Relaxed structures from a DFT study of the aqueous cleavage of the Si-O bond of Si(OSi(OH)3)2(OH)-OSi(OH)3 (a cluster model of SiO2) by OH⁻; 3 further explicit waters

They can include metastable forms and fragments. Learned potentials proposed many of the starting structures.

The reactants' complex (17 H, 17 O and 4 Si atoms, charge -1, singlet), relaxed in B3LYP-D4 in a continuum of water:
38
pbc="F F F"
O -2.832 1.554 -1.777
Si -2.034 0.228 -1.212
O -1.921 0.405 0.396
O -2.886 -1.09 -1.629
O -0.545 0.162 -1.886
Si 1.061 0.072 -1.624
O 1.85 -0.175 -3.029
O 1.388 -1.235 -0.716
Si 1.239 -1.983 0.726
O 2.536 -2.975 0.808
O 1.262 -0.897 1.937
O -0.128 -2.881 0.755
O 1.567 1.434 -0.904
Si 1.197 2.262 0.504
O 2.618 2.605 1.252
O 0.202 1.348 1.363
O 0.615 3.735 0.092
O -1.496 -3.374 -1.592
O -2.247 -1.823 1.921
O -1.955 3.983 -0.732
O 3.703 0.356 2.41
H -3.066 1.596 -2.717
H -1.062 0.837 0.804
H -2.399 -1.961 -1.639
H 1.825 0.516 -3.708
H 2.558 -3.658 1.495
H 0.798 0.013 1.762
H -0.918 -2.518 1.257
H 3.085 1.837 1.663
H -0.872 -3.394 -2.334
H -0.327 3.798 -0.21
H -0.935 -3.266 -0.788
H -2.11 -1.594 2.853
H -2.218 -0.962 1.433
H -2.307 3.15 -1.119
H -2.532 4.167 0.026
H 2.904 -0.21 2.305
H 4.378 -0.061 1.854

The products' complex (17 H, 17 O and 4 Si atoms, charge -1, singlet), relaxed in B3LYP-D4 in a continuum of water:
38
pbc="F F F"
O 2.237 0.167 1.085
Si 2.318 -0.04 -0.488
O 1.764 1.231 -1.385
O 3.845 -0.322 -1.052
O 1.381 -1.309 -0.996
Si -0.046 -2.045 -0.775
O -0.012 -3.025 0.525
O -1.222 -0.921 -0.59
Si -1.832 0.428 -1.334
O -0.718 0.999 -2.379
O -3.177 0.056 -2.169
O -2.268 1.492 -0.186
O 0.453 -1.059 2.374
Si -0.923 -0.285 2.764
O -0.959 1.24 2.164
O -2.222 -1.098 2.18
O -1.123 -0.17 4.387
O 1.407 2.431 2.029
O -2.585 -2.077 -3.745
O 1.887 3.7 -0.333
O -0.463 -2.922 -2.094
H -0.111 1.77 2.171
H 1.85 2.157 -1.027
H 4.387 -0.951 -0.552
H 0.206 -2.538 1.356
H 0.213 1.12 -2.052
H -3.062 -0.685 -2.82
H -1.791 1.471 0.683
H 1.851 2.663 2.858
H -2.195 -1.274 1.222
H -1.018 -0.967 4.928
H 1.839 1.575 1.694
H -2.221 -1.814 -4.604
H -1.822 -2.45 -3.251
H 0.12 -3.623 -2.424
H 1.681 3.413 0.591
H 1.213 -0.554 1.864
H 1.117 4.215 -0.619

An intermediate (17 H, 17 O and 4 Si atoms, charge -1, singlet), relaxed in B3LYP-D4 in a continuum of water:
38
pbc="F F F"
O -1.468 0.809 -1.463
Si -0.722 1.746 -0.41
O -1.759 2.64 0.516
O 0.301 2.865 -1.088
O 0.288 0.883 0.556
Si 0.269 -0.602 1.285
O 0.811 -0.764 2.847
O -1.392 -0.593 1.751
Si -2.922 -0.658 1.289
O -3.075 -0.871 -0.331
O -3.573 0.792 1.745
O -3.793 -1.822 2.043
O 0.169 -1.909 0.275
Si -0.183 -2.402 -1.233
O -0.016 -1.159 -2.279
O 0.877 -3.534 -1.751
O -1.684 -3.064 -1.26
O 2.655 -0.416 -1.737
O 3.55 1.602 1.446
O 2.951 2.286 -1.153
O 2.23 -0.678 0.903
H -0.577 -0.335 -2.037
H -2.463 2.144 0.981
H -0.051 3.445 -1.779
H 0.078 -0.762 3.48
H -2.521 -0.195 -0.864
H -4.502 0.965 1.53
H -3.595 -2.751 1.849
H 1.752 -0.548 -2.097
H 0.921 -4.382 -1.285
H -2.38 -2.439 -0.953
H 2.78 0.559 -1.677
H 3.381 1.967 0.544
H 3.086 2.2 2.052
H 2.71 0.132 1.233
H 2.009 2.588 -1.175
H 2.406 -0.668 -0.081
H 3.453 2.929 -1.675

An intermediate (17 H, 17 O and 4 Si atoms, charge -1, singlet), relaxed in B3LYP-D4 in a continuum of water:
38
pbc="F F F"
O -0.453 1.954 -1.851
Si 0.185 2.733 -0.543
O -1.021 3.629 0.104
O 1.38 3.776 -0.954
O 0.891 1.661 0.436
Si 0.51 0.192 1.167
O 0.569 0.035 2.836
O -1.202 0.634 1.266
Si -2.642 0.547 0.582
O -3.415 1.996 0.788
O -3.561 -0.662 1.179
O -2.577 0.359 -1.059
O 0.134 -1.112 0.16
Si 0.24 -1.602 -1.388
O 0.887 -0.394 -2.304
O 1.113 -2.975 -1.473
O -1.245 -1.929 -1.983
O 3.292 0.241 -1.324
O 2.865 -2.871 0.572
O -1.782 -2.711 1.546
O 2.225 -0.311 1.095
H 0.054 1.164 -2.166
H -1.866 3.202 0.349
H 1.155 4.546 -1.496
H -0.276 0.264 3.248
H -3.588 2.291 1.696
H -3.051 -1.491 1.365
H -1.985 0.998 -1.516
H 1.821 -0.127 -2.065
H 1.795 -3.064 -0.752
H -1.906 -1.231 -1.777
H 3.451 1.194 -1.402
H 2.638 -1.944 0.863
H 2.614 -3.44 1.315
H 2.775 0.115 1.769
H -1.964 -3.505 1.02
H 2.982 0.105 -0.387
H -1.04 -2.268 1.083
